Relaxed structures: Fm-3m Pb(111) on Pn-3m Cu2O(111)

3 cells of Pb(111) on 1 of Cu2O(111), with [11-2] along [10-1]; the film is strained by −1.4% and −1.4% in the plane and +1.8% along its normal. The learned potential PET-MAD placed the film on the substrate, for up to three pairs of terminations. DFT then relaxed up to 6 Å on each side of the interface, with the rest of the substrate held and the rest of the film rigid, and the same atoms of each slab alone.

The interface (Cu36O18Pb15), relaxed in r2SCAN+rVV10:
69
Lattice="5.996 0 0 -2.998 5.1927 0 0 0 48" pbc="T T F"
O 2.999 1.243 6.886
Cu 1.519 0.443 7.54
Cu 4.487 0.474 7.557
Cu 2.973 2.923 7.552
Cu 0.066 2.376 7.769
O 2.997 4.707 8.043
O -0.016 3.453 9.332
Cu 3.002 4.97 9.882
Cu -0.008 5.177 9.91
Cu -1.496 2.603 9.997
Cu 1.473 2.617 10.004
O 2.985 1.713 10.518
O 0 0 11.716
Cu 0 1.731 12.328
Cu 2.998 1.731 12.328
Cu -1.499 4.327 12.328
Cu 1.499 4.327 12.328
O 0 3.462 12.94
O 2.998 1.731 14.164
Cu 1.499 0.865 14.776
Cu 4.497 0.865 14.776
Cu 0 3.462 14.776
Cu 2.998 3.462 14.776
O 0 0 15.388
O 0 3.462 16.612
Cu 0 0 17.224
Cu 2.998 0 17.224
Cu -1.499 2.596 17.224
Cu 1.499 2.596 17.224
O 2.998 1.731 17.836
O 0 0 19.059
Cu 0 1.731 19.671
Cu 2.998 1.731 19.671
Cu -1.499 4.327 19.671
Cu 1.499 4.327 19.671
O 0 3.462 20.283
O 2.998 1.731 21.507
Cu 1.499 0.865 22.119
Cu 4.497 0.865 22.119
Cu 0 3.462 22.119
Cu 2.998 3.462 22.119
O 0 0 22.685
O -0.004 3.449 23.954
Cu 2.987 5.162 24.503
Cu 2.994 0.007 24.573
Cu 1.512 2.57 24.57
Cu 4.48 2.576 24.585
O 2.997 1.719 25.269
O 2.97 5.129 26.32
Cu 0.033 1.7 26.832
Cu -1.461 4.297 26.828
Cu 1.434 4.252 26.796
Cu 2.794 1.532 27.213
O -0.017 3.397 27.476
Pb 1.391 0.54 29.473
Pb 4.275 2.153 29.451
Pb 1.384 3.927 29.721
Pb 3.357 0.637 32.378
Pb 0.357 2.347 32.501
Pb 3.404 4.094 32.495
Pb 5.429 0.652 35.319
Pb 2.431 2.382 35.319
Pb -0.567 4.113 35.319
Pb 1.424 0.65 38.287
Pb 4.422 2.381 38.287
Pb 1.424 4.112 38.287
Pb 3.431 0.659 41.097
Pb 0.433 2.39 41.097
Pb 3.431 4.121 41.097

The strained slab of Fm-3m Pb(111) alone (Pb15), relaxed in r2SCAN+rVV10:
15
Lattice="5.996 0 0 -2.998 5.1927 0 0 0 25.6" pbc="T T F"
Pb 1.285 0.376 7.153
Pb 4.283 2.107 7.153
Pb 1.285 3.838 7.153
Pb 3.329 0.457 9.894
Pb 0.331 2.187 9.894
Pb 3.329 3.918 9.894
Pb 5.377 0.538 12.793
Pb 2.379 2.269 12.793
Pb -0.619 4 12.793
Pb 1.372 0.536 15.761
Pb 4.37 2.267 15.761
Pb 1.372 3.998 15.761
Pb 3.379 0.545 18.57
Pb 0.381 2.276 18.57
Pb 3.379 4.007 18.57
